Relaxed structures: P63/mcm Zr5Ge3(0001) on R-3m GaGeTe(0001)

1 cell of Zr5Ge3(0001) on 4 of GaGeTe(0001), with [2-1-10] along [1-210]; the film is strained by +0.6% and +0.6% in the plane and −0.1% along its normal. The learned potential PET-MAD placed the film on the substrate, for up to three pairs of terminations. DFT then relaxed up to 6 Å on each side of the interface, with the rest of the substrate held and the rest of the film rigid, and the same atoms of each slab alone.

The interface (16 Ga, 31 Ge, 16 Te and 25 Zr atoms), relaxed in r2SCAN+rVV10:
88
Lattice="8.1077 0 0 -4.0539 7.0215 0 0 0 48" pbc="T T F"
Te 0.008 0.002 6.751
Te 4.062 0.002 6.751
Te -2.019 3.513 6.751
Te 2.035 3.513 6.751
Ga 2.033 1.173 8.007
Ga 6.087 1.173 8.007
Ga 0.007 4.684 8.007
Ga 4.06 4.684 8.007
Ge 2.028 1.17 10.43
Ge 6.082 1.17 10.43
Ge 0.001 4.681 10.43
Ge 4.055 4.681 10.43
Ge 0 2.341 11.243
Ge 4.054 2.341 11.243
Ge -2.027 5.851 11.243
Ge 2.027 5.851 11.243
Ga 0 2.341 13.667
Ga 4.054 2.341 13.667
Ga -2.027 5.851 13.667
Ga 2.027 5.851 13.667
Te 0 0 14.927
Te 4.054 0 14.927
Te -2.027 3.511 14.927
Te 2.027 3.511 14.927
Te 0 2.341 18.493
Te 4.054 2.341 18.493
Te -2.027 5.851 18.493
Te 2.027 5.851 18.493
Ga 0 0 19.753
Ga 4.054 0 19.753
Ga -2.027 3.511 19.753
Ga 2.027 3.511 19.753
Ge 0 0 22.177
Ge 4.054 0 22.177
Ge -2.027 3.511 22.177
Ge 2.027 3.511 22.177
Ge 2.022 1.157 22.974
Ge 6.105 1.181 22.971
Ge -0.026 4.693 23.04
Ge 4.078 4.703 23.02
Ga 2.823 1.592 25.242
Ga 3.113 4.016 25.197
Ga 5.304 1.342 25.265
Ga -0.433 4.947 25.553
Te 1.989 6.043 26.552
Te 1.963 0.102 27.232
Te -1.208 2.618 27.152
Te 3.551 3.056 28.223
Zr -0.373 5.144 28.387
Zr 7.641 0.309 28.668
Zr 5.738 2.763 30.047
Ge 5.215 0.039 30.121
Zr 2.616 1.026 30.054
Ge 0.489 2.774 30.149
Ge -2.847 5.531 30.18
Zr 2.584 4.587 30.352
Zr -0.395 5.129 31.419
Zr 7.681 0.454 31.505
Ge 2.064 0.06 32.853
Zr 4.668 1.014 32.87
Ge -1.323 2.813 32.869
Zr 1.591 2.8 32.918
Zr 4.665 4.565 32.904
Ge 2.06 5.533 32.964
Zr 7.689 0.482 34.295
Zr -0.419 5.162 34.295
Ge 5.206 0.101 35.693
Zr 2.605 1.037 35.692
Ge 0.494 2.822 35.692
Zr 5.696 2.824 35.693
Zr 2.605 4.605 35.692
Ge -2.902 5.543 35.692
Zr 7.689 0.481 37.097
Zr -0.417 5.163 37.097
Zr 1.598 2.824 38.447
Zr 4.653 4.588 38.45
Ge 2.049 0.076 38.513
Zr 4.651 1.062 38.451
Ge -1.302 2.822 38.516
Ge 2.049 5.571 38.516
Zr 7.69 0.482 40.044
Zr -0.419 5.162 40.041
Zr 2.615 1.057 41.149
Ge 5.2 0.11 41.206
Ge 0.512 2.821 41.205
Zr 5.671 2.822 41.153
Zr 2.619 4.587 41.151
Ge -2.906 5.53 41.208

The strained slab of P63/mcm Zr5Ge3(0001) alone (15 Ge and 25 Zr atoms), relaxed in r2SCAN+rVV10:
40
Lattice="8.1077 0 0 -4.0539 7.0215 0 0 0 25.6" pbc="T T F"
Zr 7.736 0.542 6.561
Zr -0.436 5.263 6.56
Ge 5.231 0.143 7.748
Ge 0.469 2.892 7.746
Ge -2.875 5.645 7.79
Zr 2.635 1.145 8.084
Zr 5.712 2.882 8.117
Zr 2.6 4.679 8.116
Zr 7.684 0.548 9.299
Zr -0.407 5.218 9.299
Ge 2.057 0.144 10.72
Zr 4.676 1.084 10.707
Zr 1.562 2.882 10.706
Zr 4.657 4.648 10.726
Ge -1.326 2.881 10.754
Ge 2.065 5.604 10.753
Zr 7.694 0.546 12.119
Zr -0.413 5.227 12.119
Ge 5.212 0.166 13.516
Zr 2.611 1.101 13.515
Ge 0.5 2.887 13.515
Zr 5.702 2.888 13.517
Zr 2.611 4.669 13.515
Ge -2.896 5.607 13.516
Zr 7.695 0.546 14.92
Zr -0.411 5.227 14.921
Ge 2.055 0.141 16.337
Zr 4.657 1.126 16.274
Ge -1.296 2.887 16.339
Zr 1.604 2.889 16.27
Zr 4.659 4.653 16.273
Ge 2.055 5.636 16.34
Zr 7.696 0.546 17.867
Zr -0.413 5.226 17.864
Ge 5.206 0.175 19.03
Zr 2.621 1.121 18.973
Ge 0.518 2.885 19.028
Zr 5.677 2.887 18.976
Zr 2.624 4.652 18.975
Ge -2.9 5.594 19.031

The interface (16 Ga, 31 Ge, 16 Te and 25 Zr atoms), relaxed in r2SCAN+rVV10:
88
Lattice="8.1077 0 0 -4.0539 7.0215 0 0 0 50.4" pbc="T T F"
Te 0.008 0.002 7.427
Te 4.062 0.002 7.427
Te -2.019 3.513 7.427
Te 2.035 3.513 7.427
Ga 2.033 1.173 8.684
Ga 6.087 1.173 8.684
Ga 0.007 4.684 8.684
Ga 4.06 4.684 8.684
Ge 2.028 1.17 11.107
Ge 6.082 1.17 11.107
Ge 0.001 4.681 11.107
Ge 4.055 4.681 11.107
Ge 0 2.341 11.919
Ge 4.054 2.341 11.919
Ge -2.027 5.851 11.919
Ge 2.027 5.851 11.919
Ga 0 2.341 14.343
Ga 4.054 2.341 14.343
Ga -2.027 5.851 14.343
Ga 2.027 5.851 14.343
Te 0 0 15.603
Te 4.054 0 15.603
Te -2.027 3.511 15.603
Te 2.027 3.511 15.603
Te 0 2.341 19.169
Te 4.054 2.341 19.169
Te -2.027 5.851 19.169
Te 2.027 5.851 19.169
Ga 0 0 20.429
Ga 4.054 0 20.429
Ga -2.027 3.511 20.429
Ga 2.027 3.511 20.429
Ge 0 0 22.853
Ge 4.054 0 22.853
Ge -2.027 3.511 22.853
Ge 2.027 3.511 22.853
Ge 4.044 4.711 23.626
Ge 2.051 1.148 23.671
Ge 6.078 1.184 23.7
Ge -0.015 4.669 23.675
Ga 2.493 2.009 25.936
Ga 3.667 4.172 25.951
Ga -0.176 4.344 26.124
Ga 6.101 1.239 26.276
Te 1.92 5.762 27.367
Te 0.523 1.477 27.597
Te -2.578 4.904 27.663
Te 4.106 1.552 28.311
Zr -0.04 4.059 28.819
Zr 5.067 3.502 30.264
Zr 1.059 6.82 30.347
Zr 1.927 1.666 30.376
Ge -0.965 1.713 30.454
Ge 2.456 4.333 30.468
Ge -1.54 5.961 30.51
Zr 4.03 6.359 31.572
Zr -0.006 3.986 31.71
Ge 0.882 1.642 33.138
Ge -2.498 4.415 33.099
Ge 1.562 5.958 33.131
Zr 6.076 1.672 33.167
Zr 3.002 3.433 33.183
Zr -1.025 6.931 33.18
Zr -0.018 3.992 34.542
Zr 4.031 6.338 34.515
Ge -0.933 1.654 35.941
Zr 1.974 1.653 35.94
Zr 5.061 3.439 35.941
Ge 2.461 4.374 35.94
Ge -1.592 5.955 35.94
Zr 1.01 6.89 35.94
Zr -0.022 3.994 37.337
Zr 4.033 6.335 37.337
Zr 6.091 1.66 38.742
Zr 2.991 3.436 38.739
Ge 1.582 5.949 38.749
Zr -1.048 6.885 38.74
Ge 0.866 1.628 38.753
Ge -2.517 4.404 38.751
Zr -0.023 3.996 40.091
Zr 4.032 6.333 40.322
Zr 2.023 1.655 41.343
Zr 5.035 3.394 41.345
Zr 0.988 6.931 41.342
Ge -0.891 1.687 41.579
Ge 2.414 4.394 41.578
Ge -1.582 5.909 41.581
Zr -0.019 3.997 42.826

The strained slab of P63/mcm Zr5Ge3(0001) alone (15 Ge and 25 Zr atoms), relaxed in r2SCAN+rVV10:
40
Lattice="8.1077 0 0 -4.0539 7.0215 0 0 0 26.88" pbc="T T F"
Zr 0.044 4.014 6.55
Ge -0.874 1.697 7.74
Ge 2.495 4.378 7.763
Ge -1.52 5.943 7.764
Zr 2.057 1.659 8.034
Zr 5.094 3.43 8.042
Zr 1.07 6.922 8.053
Zr 4.083 6.351 9.043
Zr 0.041 4.002 9.253
Ge 0.94 1.636 10.647
Zr 6.164 1.667 10.626
Zr 3.055 3.462 10.639
Zr -0.982 6.909 10.637
Ge -2.455 4.423 10.653
Ge 1.633 5.963 10.662
Zr 0.038 3.999 12.024
Zr 4.086 6.351 12.029
Ge -0.879 1.661 13.44
Zr 2.028 1.66 13.439
Zr 5.115 3.447 13.44
Ge 2.515 4.382 13.439
Ge -1.538 5.963 13.439
Zr 1.064 6.898 13.439
Zr 0.032 4.002 14.836
Zr 4.087 6.342 14.836
Zr 6.145 1.667 16.241
Zr 3.045 3.443 16.238
Ge 1.636 5.956 16.248
Zr -0.994 6.893 16.239
Ge 0.92 1.635 16.252
Ge -2.463 4.411 16.25
Zr 0.031 4.003 17.59
Zr 4.086 6.341 17.821
Zr 2.077 1.662 18.842
Zr 5.09 3.401 18.843
Zr 1.042 6.939 18.841
Ge -0.837 1.695 19.078
Ge 2.469 4.401 19.076
Ge -1.528 5.916 19.08
Zr 0.035 4.004 20.325

The interface (16 Ga, 31 Ge, 16 Te and 25 Zr atoms), relaxed in r2SCAN+rVV10:
88
Lattice="8.1077 0 0 -4.0539 7.0215 0 0 0 50.4" pbc="T T F"
Te 0.008 0.002 7.515
Te 4.062 0.002 7.515
Te -2.019 3.513 7.515
Te 2.035 3.513 7.515
Ga 2.033 1.173 8.772
Ga 6.087 1.173 8.772
Ga 0.007 4.684 8.772
Ga 4.06 4.684 8.772
Ge 2.028 1.17 11.195
Ge 6.082 1.17 11.195
Ge 0.001 4.681 11.195
Ge 4.055 4.681 11.195
Ge 0 2.341 12.007
Ge 4.054 2.341 12.007
Ge -2.027 5.851 12.007
Ge 2.027 5.851 12.007
Ga 0 2.341 14.431
Ga 4.054 2.341 14.431
Ga -2.027 5.851 14.431
Ga 2.027 5.851 14.431
Te 0 0 15.692
Te 4.054 0 15.692
Te -2.027 3.511 15.692
Te 2.027 3.511 15.692
Te 0 2.341 19.257
Te 4.054 2.341 19.257
Te -2.027 5.851 19.257
Te 2.027 5.851 19.257
Ga 0 0 20.517
Ga 4.054 0 20.517
Ga -2.027 3.511 20.517
Ga 2.027 3.511 20.517
Ge 0 0 22.942
Ge 4.054 0 22.942
Ge -2.027 3.511 22.942
Ge 2.027 3.511 22.942
Ge -0.001 4.683 23.72
Ge 4.069 4.692 23.746
Ge 2.008 1.184 23.756
Ge 6.075 1.154 23.75
Ga 2.021 1.232 26.201
Ga 6.02 1.159 26.194
Ga -0.011 4.688 26.155
Ga 4.09 4.676 26.188
Te -0.119 2.377 27.5
Te 4.044 2.365 27.484
Te 2.048 5.762 27.494
Te -1.952 5.938 27.496
Ge 5.599 0.411 30.445
Ge 1.59 1.995 30.434
Zr -0.99 2.889 30.41
Zr 2.093 4.751 30.405
Zr -1.074 6.454 30.416
Ge 4.97 4.666 30.464
Zr 0.001 0.028 31.588
Zr 4.041 2.346 31.6
Ge 2.473 0.41 33.121
Ge 6.512 1.94 33.119
Ge 3.164 4.701 33.118
Zr 1.021 2.92 33.195
Zr -2.06 4.69 33.206
Zr 1.01 6.445 33.188
Zr 0.003 0.008 34.522
Zr 4.037 2.353 34.528
Ge 5.621 0.397 35.949
Ge 1.568 1.977 35.949
Zr -1.033 2.912 35.948
Zr 2.058 4.699 35.95
Ge 4.964 4.698 35.948
Zr -1.033 6.48 35.948
Zr -0.003 0.016 37.345
Zr 4.051 2.357 37.345
Ge 2.472 0.408 38.749
Ge 6.527 1.967 38.748
Ge 3.148 4.697 38.748
Zr 1.028 2.907 38.757
Zr -2.071 4.699 38.755
Zr 1.031 6.492 38.758
Zr -0.003 0.016 40.145
Zr 4.052 2.357 40.147
Zr -1.019 2.937 41.357
Zr 2.026 4.698 41.358
Zr -1.015 6.458 41.357
Ge 5.648 0.442 41.673
Ge 1.594 1.932 41.669
Ge 4.914 4.698 41.669
Zr -0.002 0.015 42.889
Zr 4.049 2.358 42.889

The strained slab of P63/mcm Zr5Ge3(0001) alone (15 Ge and 25 Zr atoms), relaxed in r2SCAN+rVV10:
40
Lattice="8.1077 0 0 -4.0539 7.0215 0 0 0 25.6" pbc="T T F"
Ge 5.604 0.352 6.501
Ge 1.548 2.035 6.491
Ge 5.038 4.702 6.488
Zr -1.047 2.873 6.667
Zr 2.133 4.708 6.654
Zr -1.05 6.547 6.653
Zr 0.022 0.015 7.71
Zr 4.052 2.373 7.709
Ge 2.485 0.419 9.288
Ge 6.524 1.945 9.285
Zr 1.041 2.904 9.3
Zr -2.064 4.698 9.298
Ge 3.169 4.705 9.289
Zr 1.022 6.458 9.295
Zr 0.011 0.013 10.675
Zr 4.054 2.359 10.675
Ge 5.633 0.4 12.087
Ge 1.579 1.98 12.087
Zr -1.022 2.916 12.086
Zr 2.069 4.703 12.088
Ge 4.975 4.701 12.086
Zr -1.022 6.484 12.086
Zr 0.008 0.02 13.484
Zr 4.062 2.361 13.484
Ge 2.484 0.412 14.887
Ge 6.538 1.97 14.886
Zr 1.039 2.91 14.895
Zr -2.06 4.702 14.893
Ge 3.159 4.7 14.886
Zr 1.043 6.495 14.896
Zr 0.009 0.02 16.284
Zr 4.063 2.361 16.285
Zr -1.007 2.94 17.495
Zr 2.037 4.701 17.496
Zr -1.004 6.462 17.495
Ge 5.66 0.445 17.811
Ge 1.606 1.935 17.807
Ge 4.925 4.701 17.807
Zr 0.009 0.019 19.027
Zr 4.06 2.362 19.027
